Relaxed structures: Fm-3m GdSb(100) on Im-3m W(100)

1 cell of GdSb(100) on 2 of W(100), with [01-1] along [01-1]; the film is strained by +1.4% and +1.4% in the plane and −0.2% along its normal. The learned potential PET-MAD placed the film on the substrate, for up to three pairs of terminations. DFT then relaxed up to 6 Å on each side of the interface, with the rest of the substrate held and the rest of the film rigid, and the same atoms of each slab alone.

The interface (4 Gd, 4 Sb and 16 W atoms), relaxed in r2SCAN+rVV10:
24
Lattice="3.1589 3.1589 0 -3.1589 3.1589 0 0 0 35.84" pbc="T T F"
W -1.573 1.579 6.79
W -1.573 4.738 6.79
W -3.156 3.159 8.185
W 0.002 3.159 8.185
W -1.579 1.579 9.836
W 1.58 1.579 9.836
W 0 0 11.38
W 0 3.159 11.38
W -1.58 1.58 12.984
W 1.579 1.58 12.985
W -0.001 0.001 14.541
W -0.001 3.16 14.541
W -1.581 1.581 16.139
W 1.578 1.581 16.17
W -0.002 0.002 17.648
W -0.002 3.161 17.648
Sb -1.582 1.582 19.487
Gd 1.577 1.582 19.854
Sb 1.57 1.587 22.938
Gd 1.57 4.746 22.9
Gd 1.569 1.587 26.044
Sb 1.568 4.748 25.971
Gd 1.564 4.745 28.946
Sb 1.566 1.588 29.177

The strained slab of Fm-3m GdSb(100) alone (4 Gd and 4 Sb atoms), relaxed in r2SCAN+rVV10:
8
Lattice="3.1589 3.1589 0 -3.1589 3.1589 0 0 0 23.04" pbc="T T F"
Sb 1.556 4.751 6.758
Gd 1.556 1.592 6.974
Gd 1.556 4.75 9.912
Sb 1.556 1.591 9.994
Sb 1.555 4.75 13.022
Gd 1.556 1.588 13.096
Gd 1.551 4.746 15.997
Sb 1.553 1.589 16.228
